Relaxed point defects in BaPtSi2 (Pmmn)

Each is one defect in a periodic cell, named by the atoms that it adds and removes. Nearby atoms may have rearranged, and its site needn't be the most stable one. Unless it was free, the lattice is the bulk crystal's, which may come from another functional.

One interstitial N atom (Ba12NPt12Si24), relaxed in r2SCAN with the lattice free:
49
Lattice="-0.0001 6.7281 6.5407 0 -13.454 -0.0025 12.4683 0 0.0001" pbc="T T T"
Ba 1.002 -11.716 0.779
Ba 5.169 -11.728 0.767
Ba 9.304 -11.728 0.767
Ba 1.002 -5.065 0.81
Ba 5.146 -5.024 0.791
Ba 9.327 -5.024 0.791
Si 3.062 -9.665 2.402
Si 7.237 -9.703 2.397
Si 11.411 -9.665 2.402
Si 7.237 -7.057 2.403
Si 3.089 -2.97 2.412
Si 7.237 -2.987 2.388
Si 11.385 -2.97 2.412
Si 3.087 -0.329 2.373
Si 7.237 -0.324 2.401
Si 11.386 -0.329 2.374
Si 3.096 -7.037 2.459
Si 11.377 -7.037 2.459
Pt 1.002 -1.651 2.632
Pt 5.164 -1.652 2.731
Pt 9.309 -1.652 2.731
Pt 5.163 -8.377 2.758
Pt 9.31 -8.377 2.758
Pt 1.002 -8.346 2.81
Pt 3.091 1.722 3.73
Pt 11.382 1.722 3.73
Pt 3.089 -4.994 3.848
Pt 7.237 -5.026 3.806
Pt 11.384 -4.994 3.848
Pt 7.237 1.713 3.813
Si 1.002 -3.68 4.121
Si 5.178 -3.692 4.131
Si 9.295 -3.692 4.131
Si 1.002 0.392 4.059
Si 5.154 0.394 4.131
Si 9.319 0.394 4.131
Si 1.002 3.035 4.13
Si 1.002 -6.313 4.189
Si 5.158 -6.344 4.169
Si 9.315 -6.344 4.169
Si 5.162 3.033 4.152
Si 9.311 3.033 4.152
N 1.002 -0.175 5.626
Ba 3.06 -1.621 5.808
Ba 7.237 -1.637 5.755
Ba 11.413 -1.621 5.808
Ba 3.076 5.07 5.781
Ba 7.237 5.067 5.772
Ba 11.397 5.07 5.781

One interstitial O atom (Ba16OPt16Si32), relaxed in r2SCAN with the lattice free:
65
Lattice="-8.2634 -6.7406 -6.5201 -8.2634 6.7446 -6.5241 -16.5268 0.0081 -26.0883" pbc="T T T"
Si -27.878 0.353 -35.014
Si -27.878 3.026 -35.036
Ba -25.818 -1.695 -33.397
Ba -25.82 5.052 -33.357
Si -25.811 -0.348 -30.245
Pt -23.748 -1.691 -29.913
Pt -23.754 5.053 -29.905
Pt -21.679 1.692 -28.918
Pt -21.688 -5.058 -28.828
Si -23.759 -3.728 -28.509
Si -23.73 0.343 -28.501
Si -23.743 3.017 -28.506
O -19.615 -0.186 -27.096
Ba -21.675 5.046 -26.877
Ba -21.673 -1.692 -26.833
Ba -19.615 -5.062 -25.338
Ba -19.615 1.662 -25.329
Si -17.545 -3.051 -23.705
Si -21.671 -0.355 -23.696
Si -17.559 -0.355 -23.696
Si -17.547 3.706 -23.726
Pt -19.615 -1.716 -23.352
Pt -19.615 5.052 -23.393
Pt -17.552 -5.076 -22.295
Pt -17.557 1.679 -22.307
Si -15.482 0.329 -21.965
Si -19.615 3.029 -21.984
Si -19.615 -3.733 -21.946
Si -19.615 0.319 -21.95
Ba -17.537 5.062 -20.366
Ba -17.541 -1.7 -20.344
Ba -15.479 -5.067 -18.822
Ba -15.47 1.676 -18.842
Si -13.42 -3.039 -17.202
Si -17.546 -0.363 -17.213
Si -13.418 -0.353 -17.201
Si -13.421 3.69 -17.185
Pt -15.481 -1.695 -16.869
Pt -15.476 5.049 -16.861
Pt -13.409 -5.065 -15.782
Pt -13.414 1.664 -15.775
Si -15.47 -3.732 -15.464
Si -15.5 0.339 -15.457
Si -11.351 0.325 -15.451
Si -15.486 3.013 -15.462
Ba -13.429 -1.683 -13.841
Ba -13.425 5.041 -13.824
Ba -11.351 -5.035 -12.349
Ba -11.351 1.652 -12.305
Si -9.294 -3.007 -10.72
Si -13.432 -0.347 -10.682
Si -9.271 -0.347 -10.682
Si -9.281 3.697 -10.682
Pt -11.351 5.045 -10.426
Pt -11.351 -1.665 -10.348
Pt -9.287 -5.057 -9.35
Pt -9.279 1.679 -9.264
Si -11.351 -3.701 -8.959
Si -7.221 0.325 -8.921
Ba -7.224 -5.071 -5.778
Ba -7.232 1.672 -5.798
Si -5.158 -3.048 -4.158
Si -5.157 -0.367 -4.169
Si -5.145 3.733 -4.2
Si -3.088 0.363 -2.553

One interstitial Cl atom (Ba16ClPt16Si32), relaxed in r2SCAN with the lattice free:
65
Lattice="-8.2779 -6.757 -6.5413 -8.2779 6.7905 -6.5755 -16.5558 0.067 -26.2337" pbc="T T T"
Si -30.08 -0.333 -36.9
Si -27.968 -3.652 -35.16
Si -27.949 0.401 -35.186
Si -27.985 3.082 -35.136
Ba -25.881 -1.652 -33.553
Ba -25.881 5.191 -33.439
Si -25.881 -0.325 -30.405
Pt -23.804 -1.664 -30.052
Pt -23.843 5.113 -30.049
Pt -21.743 -5.038 -28.97
Pt -21.753 1.744 -28.96
Si -23.811 -3.681 -28.627
Si -23.801 0.357 -28.65
Si -19.66 0.442 -28.558
Si -23.841 3.077 -28.642
Ba -21.743 -1.685 -26.974
Ba -21.763 5.126 -27.001
Ba -19.678 -5.065 -25.432
Ba -19.664 1.765 -25.437
Si -17.603 -3.063 -23.841
Si -21.682 -0.366 -23.783
Si -17.603 -0.292 -23.828
Si -17.603 3.769 -23.849
Pt -19.641 -1.677 -23.473
Pt -19.68 5.093 -23.511
Pt -17.603 -5.096 -22.429
Pt -17.603 1.748 -22.437
Si -19.643 -3.714 -22.067
Si -19.697 0.407 -22.09
Si -15.509 0.407 -22.09
Si -19.673 3.076 -22.086
Ba -17.603 -1.417 -20.627
Ba -17.603 5.105 -20.46
Ba -15.285 -5.275 -18.955
Cl -17.603 -3.635 -18.912
Ba -15.53 1.722 -18.885
Si -13.5 -3.016 -17.251
Si -13.461 3.731 -17.263
Si -17.603 -0.279 -17.242
Si -13.474 -0.33 -17.245
Pt -15.521 5.1 -16.926
Pt -15.535 -1.657 -16.781
Pt -13.464 -5.072 -15.853
Pt -13.454 1.711 -15.843
Si -11.406 0.323 -15.533
Si -15.516 3.071 -15.502
Si -15.499 -3.742 -15.444
Si -15.546 0.408 -15.441
Ba -13.464 -1.718 -13.857
Ba -13.444 5.093 -13.884
Ba -11.643 1.482 -12.414
Ba -11.398 -5.068 -12.309
Si -9.325 -3.016 -10.692
Si -9.325 -0.327 -10.705
Pt -11.408 -1.691 -10.351
Si -9.325 3.849 -10.261
Pt -11.393 5.1 -10.239
Pt -9.325 -5.037 -9.271
Pt -9.325 1.693 -9.189
Si -7.257 0.334 -8.952
Ba -7.251 1.659 -5.773
Ba -7.264 -5.059 -5.745
Si -5.151 -3.049 -4.134
Si -5.176 -0.364 -4.128
Si -5.189 3.697 -4.146

One interstitial H atom (Ba16HPt16Si32), relaxed in r2SCAN with the lattice free:
65
Lattice="-8.2625 -6.7367 -6.4929 -8.2625 6.7381 -6.4941 -16.5251 0.0026 -25.9739" pbc="T T T"
Si -27.884 -3.694 -34.833
Si -27.884 0.336 -34.815
Ba -25.813 -1.669 -33.21
Ba -25.778 5.09 -33.21
Si -25.815 -0.319 -30.084
Pt -23.755 -1.664 -29.752
Pt -23.748 5.076 -29.76
Pt -21.667 -5.021 -28.661
Pt -21.687 1.7 -28.668
Si -23.756 -3.685 -28.325
Si -19.621 0.346 -28.327
Si -23.765 0.368 -28.34
Si -23.75 3.052 -28.347
H -19.621 -3.132 -27.014
Ba -21.727 -1.648 -26.716
Ba -21.692 5.068 -26.717
Ba -19.621 -5.051 -25.199
Ba -19.621 1.702 -25.214
Si -17.556 -3.005 -23.599
Si -21.69 -0.315 -23.594
Si -17.552 -0.315 -23.594
Si -17.558 3.729 -23.59
Pt -19.621 -1.655 -23.273
Pt -19.621 5.073 -23.26
Pt -17.56 -5.026 -22.183
Pt -17.554 1.704 -22.18
Si -19.621 -3.675 -21.851
Si -15.478 0.366 -21.862
Si -19.621 0.362 -21.846
Si -19.621 3.046 -21.85
Ba -17.55 -1.657 -20.236
Ba -17.562 5.071 -20.227
Ba -15.491 -5.024 -18.716
Ba -15.491 1.701 -18.719
Si -13.422 -3.009 -17.096
Si -17.557 -0.315 -17.099
Si -13.428 -0.321 -17.097
Si -13.424 3.732 -17.106
Pt -15.487 -1.666 -16.765
Pt -15.494 5.074 -16.773
Pt -13.426 -5.034 -15.686
Pt -13.42 1.711 -15.69
Si -15.477 0.367 -15.353
Si -11.359 0.361 -15.36
Si -15.492 3.051 -15.36
Si -15.487 -3.687 -15.338
Ba -13.418 -1.667 -13.733
Ba -13.43 5.08 -13.743
Ba -11.359 1.685 -12.255
Ba -11.359 -5.037 -12.222
Si -9.295 -3.013 -10.601
Si -13.42 -0.314 -10.618
Si -9.297 -0.314 -10.618
Si -9.28 3.74 -10.595
Pt -11.359 -1.673 -10.268
Pt -11.359 5.053 -10.279
Pt -9.293 -5.04 -9.187
Pt -9.313 1.715 -9.181
Si -11.359 3.005 -8.987
Si -7.239 0.365 -8.875
Ba -7.227 -5.026 -5.73
Ba -7.227 1.7 -5.732
Si -5.175 -2.998 -4.101
Si -5.16 -0.317 -4.112
Si -5.16 3.724 -4.108

One interstitial F atom (Ba16FPt16Si32), relaxed in r2SCAN with the lattice free:
65
Lattice="-8.2627 -6.7479 -6.513 -8.2627 6.7482 -6.5132 -16.5253 0.0007 -26.0523" pbc="T T T"
Si -27.884 -3.73 -34.945
Si -27.884 0.303 -34.937
Ba -25.815 -1.687 -33.322
Ba -25.756 5.125 -33.29
Si -25.809 -0.341 -30.175
Pt -23.759 5.061 -29.855
Pt -23.759 -1.684 -29.842
Pt -21.673 -5.06 -28.815
Pt -21.692 1.682 -28.768
Si -23.737 -3.717 -28.426
Si -19.622 0.329 -28.423
Si -23.777 0.358 -28.435
Si -23.75 3.041 -28.438
F -19.622 -3.195 -27.023
Ba -21.75 -1.623 -26.777
Ba -21.691 5.061 -26.809
Ba -19.622 1.692 -25.286
Ba -19.622 -5.114 -25.228
Si -17.568 -3.026 -23.67
Si -21.693 -0.322 -23.66
Si -17.55 -0.322 -23.66
Si -17.56 3.718 -23.665
Pt -19.621 -1.659 -23.332
Pt -19.621 5.062 -23.334
Pt -17.567 -5.05 -22.259
Pt -17.555 1.697 -22.249
Si -19.621 -3.683 -21.912
Si -15.483 0.346 -21.935
Si -19.621 0.353 -21.908
Si -19.621 3.038 -21.916
Ba -17.547 -1.677 -20.305
Ba -17.556 5.049 -20.306
Ba -15.487 -5.047 -18.785
Ba -15.491 1.684 -18.779
Si -13.421 -3.031 -17.152
Si -13.413 3.722 -17.157
Si -17.557 -0.338 -17.148
Si -13.434 -0.342 -17.149
Pt -15.484 -1.685 -16.816
Pt -15.484 5.061 -16.829
Pt -13.425 -5.051 -15.736
Pt -13.413 1.698 -15.746
Si -15.506 -3.717 -15.4
Si -11.359 0.337 -15.416
Si -15.466 0.358 -15.409
Si -15.493 3.04 -15.412
Ba -13.424 -1.699 -13.793
Ba -13.433 5.071 -13.792
Ba -11.359 -5.051 -12.263
Ba -11.359 1.651 -12.341
Si -13.417 -0.359 -10.676
Si -9.3 -0.359 -10.676
Si -9.27 3.732 -10.656
Si -9.286 -3.037 -10.644
Pt -11.359 -1.709 -10.303
Pt -11.359 5.04 -10.337
Pt -9.307 1.688 -9.276
Pt -9.289 -5.066 -9.228
Si -11.359 2.944 -9.156
Si -7.235 0.346 -8.908
Ba -7.231 -5.047 -5.759
Ba -7.227 1.683 -5.753
Si -5.185 -3.016 -4.143
Si -5.16 -0.339 -4.122
Si -5.169 3.711 -4.131

One interstitial S atom (Ba16Pt16SSi32), relaxed in r2SCAN with the lattice free:
65
Lattice="-8.2733 6.753 -6.5599 8.2832 -6.7909 -6.5851 16.5583 -27.0904 -0.0648" pbc="T T T"
Si 11.418 -20.659 -10.829
Si 11.417 -16.591 -10.799
Si 15.51 -23.341 -10.734
Si 7.249 -13.937 -10.735
Si 7.325 -9.795 -10.701
Si 3.139 -7.171 -10.74
Si 3.138 -3.111 -10.673
Si -0.972 -0.392 -10.702
Pt 13.46 -22.039 -10.451
Pt 9.343 -15.251 -10.44
Pt 5.224 -8.499 -10.394
Pt 1.055 -1.753 -10.214
Pt 15.563 -25.422 -9.382
Pt 11.416 -18.621 -9.418
Pt 7.27 -11.876 -9.35
Pt 3.137 -5.164 -9.304
Si 13.507 -24.118 -9.056
Si 13.457 -19.99 -9.061
Si 17.608 -26.753 -8.962
Si 9.338 -17.279 -9.044
Si 9.341 -13.234 -9.007
Si 5.213 -10.521 -8.981
Si 5.23 -6.477 -8.967
Si 1.079 -3.825 -8.909
Ba 11.415 -22.261 -7.601
Ba 15.514 -22.028 -7.383
Ba 11.414 -15.268 -7.385
Ba 3.136 -8.46 -7.356
Ba 7.315 -8.483 -7.35
Ba 19.693 -28.848 -7.315
Ba 7.281 -15.24 -7.35
Ba -1.009 -1.695 -7.317
Ba 9.126 -18.463 -5.913
Ba 13.703 -18.461 -5.91
Ba 17.62 -25.391 -5.849
S 11.415 -20.106 -5.827
Ba 9.348 -11.875 -5.796
Ba 5.208 -11.847 -5.821
Ba 1.064 -5.133 -5.781
Ba 5.206 -5.132 -5.777
Ba -3.078 1.669 -5.767
Si 15.544 -23.37 -4.199
Si 11.412 -16.598 -4.16
Si 7.268 -13.889 -4.197
Si 7.281 -9.824 -4.167
Si 3.134 -7.14 -4.186
Si 3.133 -3.077 -4.183
Si -1 -0.344 -4.165
Pt 5.207 -8.46 -3.851
Si 11.413 -20.741 -3.823
Pt 9.327 -15.253 -3.837
Pt 1.091 -1.702 -3.83
Pt 13.495 -22.052 -3.69
Pt 15.562 -25.415 -2.806
Pt 7.261 -11.87 -2.774
Pt 3.132 -5.118 -2.788
Pt 11.411 -18.608 -2.624
Si 17.649 -26.744 -2.505
Si 5.21 -10.487 -2.455
Si 13.469 -24.124 -2.386
Si 13.498 -19.961 -2.373
Si 9.335 -17.275 -2.425
Si 9.317 -13.231 -2.411
Si 5.206 -6.443 -2.418
Si 1.041 -3.781 -2.435

One interstitial P atom (Ba16PPt16Si32), relaxed in r2SCAN with the lattice free:
65
Lattice="8.2252 6.8286 6.576 8.2252 -6.7791 6.5255 16.4504 27.2154 0.1009" pbc="T T T"
Si 3.106 -0.311 2.374
Si 11.289 13.297 2.424
Si 7.197 6.453 2.498
Si 15.422 20.076 2.488
Pt 9.274 11.807 2.691
Pt 13.361 18.725 2.806
Pt 5.164 5.06 2.869
Pt 17.475 25.587 2.871
Pt 7.197 1.466 3.438
Pt 11.33 8.506 3.84
Pt 15.422 15.389 3.917
Pt 19.515 22.114 3.891
Si 5.114 0.221 4.042
Si 5.284 2.99 4.109
Si 9.111 2.99 4.109
Si 9.292 7.168 4.229
Si 9.253 9.845 4.181
Si 13.36 9.904 4.215
Si 13.353 14.005 4.238
Si 13.308 16.686 4.233
Si 17.537 16.686 4.233
Si 17.457 20.756 4.229
Si 21.592 23.453 4.231
Si 17.485 23.512 4.265
P 7.197 2.61 5.514
Ba 11.318 5.131 5.826
Ba 11.301 11.914 5.825
Ba 15.422 18.657 5.786
Ba 23.648 25.564 5.849
Ba 15.422 11.959 5.85
Ba 19.527 18.739 5.876
Ba 19.544 25.522 5.876
Ba 23.648 32.726 6.079
Ba 9.27 -5.033 7.337
Ba 13.361 1.697 7.343
Ba 13.354 8.509 7.285
Ba 17.491 8.509 7.285
Ba 9.33 1.662 7.41
Ba 17.484 15.305 7.393
Ba 21.575 22.182 7.438
Ba 21.515 15.27 7.461
Si 15.422 6.302 8.744
Si 15.422 3.708 8.942
Si 15.422 10.573 8.892
Si 11.294 -3.016 8.957
Si 11.367 -0.35 8.979
Si 19.551 10.592 9.007
Si 19.478 13.258 9.029
Si 19.595 17.382 9.027
Si 23.648 24.216 9.034
Si 23.648 17.458 9.101
Si 23.648 20.192 9.131
Si 27.701 30.99 9.078
Pt 13.346 5.028 9.216
Pt 17.456 11.888 9.445
Pt 21.595 18.807 9.397
Pt 25.709 25.554 9.382
Pt 15.422 1.719 10.382
Pt 19.47 8.547 10.434
Pt 23.648 15.373 10.386
Pt 27.825 22.155 10.484
Si 17.506 7.049 10.618
Si 21.613 13.977 10.754
Si 25.717 20.834 10.814
Si 29.778 27.604 10.856

One interstitial C atom (Ba16CPt16Si32), relaxed in r2SCAN with the lattice free:
65
Lattice="8.262 6.8038 6.4732 8.262 -6.8038 6.4732 -16.5084 0 -25.9108" pbc="T T T"
Si -11.357 -3.784 -21.791
Si -11.452 -0.024 -21.691
Si -11.452 3.422 -21.691
Ba -9.225 -1.79 -20.154
Ba -9.225 5.188 -20.154
Si -9.318 -0.338 -17.088
Pt -7.253 -1.688 -16.741
Pt -7.253 5.086 -16.741
Pt -5.268 -5.105 -15.728
Pt -5.191 1.699 -15.666
Si -7.267 0.358 -15.355
Si -7.267 3.04 -15.355
Si -7.246 -3.721 -15.317
Si -3.095 0.378 -15.318
Ba -5.247 -1.579 -13.651
Ba -5.247 4.977 -13.651
Ba -3.099 -5.105 -12.316
Ba -3.093 1.699 -12.188
Si -1.056 -3.068 -10.615
Si -5.154 -0.325 -10.566
Si -1.032 -0.331 -10.58
Si -1.032 3.729 -10.58
Pt -3.094 -1.685 -10.23
Pt -3.094 5.083 -10.23
Pt -1.064 -5.105 -9.222
Pt -1.023 1.699 -9.171
Si -3.097 -3.741 -8.846
Si -3.085 0.341 -8.828
Si 1.016 0.315 -8.844
Si -3.085 3.057 -8.828
Ba -1.035 -1.704 -7.233
Ba -1.035 5.102 -7.233
Ba 1.036 -5.105 -5.728
Ba 1.05 1.699 -5.748
Si 3.108 -3.081 -4.093
Si -1.004 -0.323 -4.121
Si 3.136 -0.333 -4.131
Si 3.136 3.731 -4.131
Pt 1.073 -1.678 -3.797
Pt 1.073 5.076 -3.797
Pt 3.113 -5.105 -2.678
Pt 3.126 1.699 -2.736
Si 1.073 -3.71 -2.364
Si 5.165 0.335 -2.373
Si 1.066 0.356 -2.392
Si 1.066 3.042 -2.392
Ba 3.11 -1.698 -0.754
Ba 3.11 5.096 -0.754
Ba 5.159 -5.105 0.746
Ba 5.164 1.699 0.851
Si 7.258 -3.083 2.352
Si 3.047 -0.408 2.388
Si 7.273 -0.418 2.393
Si 7.273 3.816 2.393
Pt 5.167 -1.764 2.633
Pt 5.167 5.162 2.633
Pt 7.399 1.699 3.66
Pt 7.251 -5.105 3.773
C 5.231 1.699 3.866
Si 9.335 0.304 4.109
Ba 9.287 -5.105 7.228
Ba 9.276 1.699 7.201
Si 11.328 -0.324 8.83
Si 11.328 3.722 8.83
Si 11.31 -2.998 8.861

One interstitial B atom (BBa16Pt16Si32), relaxed in r2SCAN with the lattice free:
65
Lattice="8.1228 6.7234 -6.3054 -8.1228 6.7234 6.3054 16.6005 26.8936 0.4581" pbc="T T T"
Si 7.178 10.44 -3.993
Si 11.323 17.143 -3.817
Si 15.428 23.937 -3.799
Pt 5.098 5.03 -3.697
Pt 9.235 11.788 -3.566
Si 19.602 30.614 -3.634
Pt 13.373 18.446 -3.496
Pt 17.522 25.143 -3.279
Pt 15.198 21.851 -2.562
Pt 7.152 15.127 -2.544
Pt 11.219 21.851 -2.499
Si 5.066 7.056 -2.288
Si 5.066 9.752 -2.288
Si 5.048 13.797 -2.29
Pt 15.473 28.574 -2.308
Si 9.174 20.502 -2.171
Pt 19.637 35.297 -2.244
Si 9.211 13.797 -2.1
Si 9.211 16.458 -2.1
Si 13.228 20.47 -2.114
Si 13.228 23.231 -2.114
Si 13.387 27.237 -2.019
Si 17.512 27.211 -1.9
Si 17.512 29.937 -1.9
Si 17.574 34.023 -1.916
B 16.279 35.297 -0.848
Ba 3.004 5.023 -0.7
Ba 3.004 11.785 -0.7
Ba 7.103 11.749 -0.607
Ba 7.103 18.505 -0.607
Ba 11.248 18.478 -0.477
Ba 11.248 25.223 -0.477
Ba 15.418 25.09 -0.372
Ba 15.418 32.058 -0.372
Ba 1.105 15.127 0.751
Ba 5.214 15.127 0.803
Ba 1.264 8.404 0.936
Ba 5.292 21.851 0.903
Ba 9.441 21.851 0.995
Ba 9.417 28.574 1.036
Ba 13.612 28.574 1.092
Ba 13.618 35.297 1.055
Si -0.944 13.091 2.313
Si -0.949 6.385 2.363
Si -0.949 10.422 2.363
Si 3.188 13.09 2.411
Si 3.188 17.165 2.411
Si 3.2 19.835 2.488
Si 7.306 26.488 2.507
Pt -3.025 5.055 2.609
Si 7.368 19.845 2.558
Si 7.368 23.856 2.558
Si 11.54 26.535 2.641
Si 11.54 30.613 2.641
Pt 1.112 11.743 2.739
Si 11.48 33.258 2.671
Pt 5.25 18.532 2.81
Pt 9.4 25.282 3.027
Pt -0.996 15.127 3.731
Pt 3.19 21.851 3.933
Si -3.075 9.734 4.015
Si 1.051 16.476 4.134
Pt 11.457 35.297 4.067
Si 5.264 23.188 4.286
Si 9.451 29.848 4.39
